Relaxed point defects in Hf4N5 (I4/m)

Each is one defect in a periodic cell, named by the atoms that it adds and removes. Nearby atoms may have rearranged, and its site needn't be the most stable one. Unless it was free, the lattice is the bulk crystal's, which may come from another functional.

Ti in place of one Hf atom (Hf31N40Ti), relaxed in r2SCAN:
72
Lattice="-7.1528 7.1528 0 7.1528 0 8.8281 14.3056 14.3056 17.6562" pbc="T T T"
N 0.759 2.259 2.188
Hf -2.849 5.625 2.199
N 2.795 1.3 4.422
N 1.302 4.359 4.408
Hf -0.735 5.076 4.41
Hf -2.079 7.892 4.401
N 4.89 0.778 6.622
N 3.571 3.579 6.629
Hf 1.502 4.313 6.629
Hf 4.303 5.625 6.63
N 2.268 6.372 6.625
N 0.759 9.412 6.64
Hf -1.43 9.968 6.648
N 5.877 2.801 8.828
Hf 6.431 5.05 8.828
N 4.377 5.84 8.828
Hf 2.021 6.458 8.828
N 0.01 7.181 8.828
Hf 5.075 7.878 8.828
N 2.784 8.471 8.828
Ti 0.716 9.176 8.828
N 1.317 11.532 8.828
Hf 8.671 4.293 11.007
N 6.369 4.881 11.033
N 4.876 7.938 11.035
Hf 2.807 8.659 10.987
N 7.941 9.427 11.035
Hf 5.623 9.999 11.035
N 3.57 10.729 11.02
Hf 4.31 12.813 11.028
N 2.272 13.515 11.035
Hf 9.212 6.423 13.233
N 7.154 7.152 13.239
N 9.947 8.453 13.234
Hf 7.89 9.222 13.247
N 5.846 9.946 13.229
N 8.455 11.512 13.248
Hf 6.418 12.228 13.246
N 4.361 12.997 13.247
N 7.154 14.305 13.245
Hf 5.074 15.045 13.255
N 12.029 7.938 15.449
N 9.425 13.515 15.449
N 7.941 16.58 15.449
Hf 5.623 17.152 15.449
Hf 9.96 8.659 15.497
N 10.723 10.729 15.465
Hf 8.671 11.446 15.477
N 6.369 12.034 15.451
Hf 11.463 12.813 15.456
N 14.305 7.162 17.656
N 12.998 9.95 17.656
Hf 13.569 12.237 17.656
N 11.506 13.003 17.656
Hf 9.224 13.587 17.656
Hf 12.288 15.047 17.656
N 9.939 15.619 17.656
Hf 7.878 16.372 17.656
N 8.454 18.663 17.656
Hf 12.875 17.121 19.836
Hf 15.807 11.465 19.855
N 13.522 12.04 19.863
N 12.043 15.084 19.862
Hf 10.018 15.848 19.862
N 10.724 17.885 19.856
N 9.42 20.677 19.86
Hf 16.365 13.576 22.08
Hf 15.043 16.375 22.065
N 12.999 17.098 22.083
N 11.514 20.15 22.065
Hf 17.171 15.848 24.279
N 13.522 19.193 24.277

Ti in place of one N atom (Hf32N39Ti), relaxed in r2SCAN:
72
Lattice="-7.1528 7.1528 0 7.1528 0 8.8281 14.3056 14.3056 17.6562" pbc="T T T"
N 0.762 2.284 2.179
Hf -2.839 5.649 2.209
N 2.774 1.339 4.411
N 1.288 4.367 4.407
Hf -0.768 5.1 4.399
N -0.036 7.171 4.417
Hf -2.105 7.9 4.43
N 4.833 0.765 6.617
N 3.545 3.587 6.642
Hf 1.49 4.352 6.626
Hf 4.314 5.649 6.62
N 2.246 6.416 6.616
N 0.762 9.436 6.649
Hf -1.571 9.99 6.648
N 5.828 2.791 8.828
Hf 6.374 5.106 8.828
N 4.325 5.849 8.828
Hf 2.123 6.428 8.828
N 7.112 7.162 8.828
Hf 5.079 7.879 8.828
N 2.85 8.617 8.828
Hf 0.641 9.107 8.828
N 3.531 10.74 10.924
N 6.369 4.88 11.045
N 4.863 7.94 11.039
N 2.235 13.545 11.029
Hf 8.569 4.342 11.116
Hf 2.8 8.62 11.058
N 7.882 9.437 11.057
Hf 5.7 9.983 11.072
Hf 4.29 12.863 11.067
N 9.926 8.492 13.245
Hf 7.847 9.228 13.236
N 8.441 11.52 13.249
N 4.309 13.003 13.24
N 7.117 14.324 13.239
Hf 5.048 15.053 13.226
Hf 9.201 6.439 13.26
N 5.806 9.965 13.262
Hf 6.385 12.253 13.257
N 12.016 7.94 15.445
Hf 9.953 8.62 15.426
Hf 8.569 11.495 15.369
N 6.369 12.033 15.439
Hf 11.443 12.863 15.417
N 7.882 16.59 15.428
Hf 5.7 17.136 15.413
N 9.388 13.545 15.455
N 10.683 10.74 15.56
N 12.828 10.048 17.656
Ti 10.867 10.719 17.656
Hf 13.583 12.275 17.656
N 11.408 12.846 17.656
Hf 9.135 13.615 17.656
N 14.276 14.307 17.656
Hf 12.149 14.987 17.656
N 9.901 15.611 17.656
Hf 7.804 16.409 17.656
N 8.452 18.681 17.656
Hf 9.923 15.82 19.85
Hf 12.735 17.142 19.837
N 10.698 17.893 19.842
Hf 15.796 11.505 19.859
N 13.508 12.052 19.858
N 11.985 15.071 19.867
N 9.398 20.721 19.869
Hf 16.354 13.592 22.053
Hf 15 16.381 22.076
N 12.959 17.118 22.05
N 11.462 20.155 22.072
Hf 17.076 15.82 24.291
N 13.508 19.205 24.282

Pd in place of one Hf atom (Hf31N40Pd), relaxed in r2SCAN:
72
Lattice="-7.1528 7.1528 0 7.1528 0 8.8281 14.3056 14.3056 17.6562" pbc="T T T"
Hf -2.856 5.611 2.196
N 0.788 2.36 2.398
N 2.789 1.299 4.436
N 1.297 4.419 4.43
Hf -0.737 5.095 4.415
Hf -2.1 7.906 4.398
N 0.788 9.513 6.43
N 4.905 0.794 6.631
N 3.574 3.594 6.612
Hf 1.476 4.323 6.626
Hf 4.297 5.611 6.632
N 2.262 6.378 6.636
Hf -1.379 9.967 6.684
N 5.785 2.877 8.828
Hf 6.438 5.034 8.828
N 4.397 5.821 8.828
Hf 1.97 6.447 8.828
Hf 5.089 7.843 8.828
N 2.998 8.391 8.828
Pd 0.837 8.817 8.828
N 1.314 11.738 8.828
Hf 2.749 8.647 10.927
Hf 8.673 4.301 10.983
N 6.347 4.881 11.041
N 4.839 7.949 11.047
N 7.978 9.449 11.009
Hf 5.564 9.997 11.038
N 3.555 10.736 10.993
Hf 4.318 12.844 11.021
N 2.288 13.541 11.04
Hf 9.237 6.419 13.213
N 7.139 7.15 13.221
N 9.942 8.452 13.22
Hf 7.882 9.196 13.194
N 5.85 9.925 13.204
N 8.45 11.572 13.226
Hf 6.416 12.248 13.241
N 4.349 13.012 13.245
N 7.139 14.303 13.263
Hf 5.053 15.059 13.258
N 11.992 7.949 15.437
N 6.347 12.034 15.444
N 9.44 13.541 15.445
Hf 5.564 17.149 15.447
N 10.707 10.736 15.492
Hf 8.673 11.454 15.502
Hf 11.471 12.844 15.463
N 7.978 16.601 15.475
Hf 9.902 8.647 15.557
N 12.996 9.913 17.656
Hf 13.522 12.143 17.656
N 11.482 13.027 17.656
Hf 9.28 13.627 17.656
N 14.206 14.043 17.656
N 7.16 14.351 17.656
Hf 12.41 15.029 17.656
N 9.932 15.675 17.656
Hf 7.872 16.348 17.656
N 8.449 18.662 17.656
Hf 10.046 15.883 19.841
Hf 12.926 17.12 19.801
N 9.415 20.684 19.848
Hf 15.782 11.475 19.858
N 13.492 12 19.88
N 12.058 15.1 19.853
N 10.727 17.9 19.872
Hf 16.39 13.572 22.1
Hf 15.035 16.349 22.118
N 13.003 17.078 22.108
N 11.502 20.165 22.068
Hf 17.199 15.883 24.299
N 13.492 19.153 24.261

Pd in place of one N atom (Hf32N39Pd), relaxed in r2SCAN:
72
Lattice="-7.1528 7.1528 0 7.1528 0 8.8281 14.3056 14.3056 17.6562" pbc="T T T"
N 0.753 2.274 2.216
Hf -2.823 5.651 2.198
N 2.782 1.327 4.401
N 1.294 4.378 4.45
Hf -0.765 5.104 4.438
N -0.028 7.164 4.423
Hf -2.1 7.895 4.411
N 4.863 0.792 6.622
N 3.57 3.584 6.622
Hf 1.511 4.317 6.624
Hf 4.33 5.651 6.63
N 2.259 6.384 6.622
N 0.753 9.427 6.612
Hf -1.524 9.999 6.611
N 5.855 2.801 8.828
Hf 6.422 5.087 8.828
N 4.352 5.823 8.828
Hf 2.138 6.381 8.828
N 7.139 7.162 8.828
Hf 5.108 7.877 8.828
N 2.799 8.44 8.828
Hf 0.653 9.084 8.828
Pd 2.54 11.058 8.828
N 4.871 7.933 11.031
Hf 2.825 8.686 11.033
N 7.905 9.426 11.04
Hf 5.664 9.992 11.03
N 3.571 10.728 11.044
Hf 4.26 12.788 11.042
N 6.391 4.883 11.054
N 2.239 13.557 11.051
Hf 8.554 4.345 11.159
Hf 7.848 9.199 13.224
N 5.819 9.955 13.242
N 8.447 11.531 13.207
Hf 6.388 12.257 13.218
N 4.322 13.01 13.223
N 7.125 14.317 13.233
Hf 5.053 15.048 13.245
Hf 9.22 6.442 13.279
N 9.935 8.479 13.255
Hf 8.554 11.498 15.326
N 10.724 10.728 15.44
N 6.391 12.036 15.43
Hf 11.412 12.788 15.442
N 9.392 13.557 15.434
N 7.905 16.579 15.444
N 12.024 7.933 15.453
Hf 9.978 8.686 15.451
Hf 5.664 17.145 15.455
N 12.974 9.962 17.656
Hf 13.575 12.248 17.656
N 11.528 13.015 17.656
Hf 9.157 13.654 17.656
N 14.289 14.28 17.656
Hf 12.151 15.04 17.656
N 9.953 15.628 17.656
Hf 7.877 16.42 17.656
N 8.461 18.661 17.656
Hf 15.817 11.47 19.86
N 13.504 12.043 19.85
N 12.016 15.097 19.862
Hf 9.975 15.825 19.876
Hf 12.781 17.152 19.873
N 10.722 17.89 19.862
N 9.412 20.69 19.863
Hf 16.373 13.594 22.034
Hf 15.001 16.352 22.089
N 12.971 17.108 22.071
N 11.475 20.163 22.089
Hf 17.128 15.825 24.265
N 13.504 19.196 24.29

Re in place of one Hf atom (Hf31N40Re), relaxed in r2SCAN:
72
Lattice="-7.1528 7.1528 0 7.1528 0 8.8281 14.3056 14.3056 17.6562" pbc="T T T"
Hf -2.847 5.645 2.203
N 0.732 2.228 2.252
N 2.786 1.294 4.43
N 1.305 4.363 4.41
Hf -0.733 5.084 4.426
Hf -2.083 7.887 4.391
N 4.888 0.788 6.633
N 3.579 3.577 6.626
Hf 1.489 4.325 6.643
Hf 4.306 5.645 6.626
N 2.267 6.38 6.642
N 0.732 9.381 6.576
Hf -1.449 9.979 6.634
N 5.837 2.858 8.828
Hf 6.416 5.032 8.828
N 4.414 5.832 8.828
Hf 1.958 6.518 8.828
Hf 5.077 7.871 8.828
N 2.897 8.485 8.828
Re 0.79 9.31 8.828
N 1.355 11.522 8.828
Hf 2.776 8.65 10.948
Hf 8.663 4.268 10.987
N 6.377 4.87 11.026
N 4.856 7.931 11.046
N 7.953 9.434 11.031
Hf 5.606 9.992 11.032
N 3.571 10.73 11.01
Hf 4.312 12.808 11.022
N 2.262 13.511 11.044
Hf 9.227 6.408 13.209
N 7.144 7.144 13.227
N 9.939 8.447 13.226
Hf 7.89 9.213 13.25
N 5.848 9.939 13.225
N 8.458 11.516 13.246
Hf 6.42 12.237 13.231
N 4.354 12.997 13.243
N 7.144 14.297 13.258
Hf 5.07 15.04 13.266
N 12.009 7.931 15.439
N 9.415 13.511 15.441
Hf 9.928 8.65 15.536
N 10.724 10.73 15.475
Hf 8.663 11.421 15.497
N 6.377 12.023 15.458
Hf 11.465 12.808 15.462
N 7.953 16.587 15.454
Hf 5.606 17.145 15.452
N 14.302 7.17 17.656
N 13.013 9.959 17.656
Hf 13.554 12.215 17.656
N 11.503 13.032 17.656
Hf 9.255 13.557 17.656
N 14.296 14.286 17.656
Hf 12.377 15.064 17.656
N 9.916 15.602 17.656
Hf 7.874 16.341 17.656
N 8.464 18.682 17.656
Hf 15.794 11.478 19.842
Hf 12.857 17.132 19.85
N 9.419 20.686 19.842
N 13.526 12.027 19.869
N 12.041 15.094 19.852
Hf 10.022 15.853 19.857
N 10.732 17.883 19.858
Hf 16.38 13.56 22.103
Hf 15.042 16.366 22.063
N 13.001 17.092 22.088
N 11.507 20.149 22.07
Hf 17.175 15.853 24.283
N 13.526 19.18 24.272

Re in place of one N atom (Hf32N39Re), relaxed in r2SCAN:
72
Lattice="-7.1528 7.1528 0 7.1528 0 8.8281 14.3056 14.3056 17.6562" pbc="T T T"
N 0.747 2.275 2.211
Hf -2.843 5.649 2.197
N 2.771 1.322 4.408
N 1.29 4.375 4.426
Hf -0.756 5.1 4.393
N -0.033 7.17 4.408
Hf -2.098 7.897 4.424
N 4.855 0.773 6.616
N 3.547 3.584 6.638
Hf 1.512 4.328 6.62
Hf 4.31 5.649 6.631
N 2.242 6.397 6.617
N 0.747 9.428 6.617
Hf -1.545 9.999 6.637
N 5.78 2.765 8.828
Hf 6.376 5.09 8.828
N 4.312 5.865 8.828
Hf 2.094 6.475 8.828
N 7.106 7.178 8.828
Hf 5.108 7.867 8.828
N 2.83 8.584 8.828
Hf 0.682 9.22 8.828
Re 3.359 10.785 8.828
Hf 8.558 4.342 11.037
N 4.858 7.953 11.029
N 7.894 9.441 11.032
N 3.567 10.734 11.033
N 6.355 4.887 11.054
Hf 2.809 8.685 11.051
Hf 5.693 9.989 11.051
Hf 4.269 12.808 11.062
N 2.238 13.546 11.052
Hf 9.198 6.433 13.248
N 9.924 8.475 13.248
Hf 7.858 9.234 13.246
N 5.812 9.957 13.242
N 8.443 11.528 13.23
N 4.319 13.015 13.233
N 7.12 14.323 13.248
Hf 5.054 15.049 13.232
Hf 6.397 12.252 13.264
Hf 9.961 8.685 15.434
Hf 8.558 11.495 15.447
N 6.355 12.04 15.431
Hf 11.422 12.808 15.423
N 9.39 13.546 15.432
Hf 5.693 17.141 15.434
N 12.011 7.953 15.455
N 10.719 10.734 15.451
N 7.894 16.594 15.452
N 12.873 10.021 17.656
Hf 13.599 12.286 17.656
N 11.426 12.881 17.656
Hf 9.172 13.519 17.656
N 14.279 14.316 17.656
Hf 12.167 15.023 17.656
N 9.91 15.583 17.656
Hf 7.86 16.325 17.656
N 8.445 18.727 17.656
N 13.488 12.041 19.846
Hf 12.76 17.152 19.848
N 10.7 17.89 19.846
Hf 15.818 11.481 19.864
N 12.008 15.078 19.868
Hf 9.95 15.805 19.851
N 9.395 20.703 19.867
Hf 16.351 13.586 22.065
Hf 15.011 16.387 22.067
N 12.965 17.11 22.07
N 11.472 20.167 22.08
Hf 17.103 15.805 24.29
N 13.488 19.194 24.295
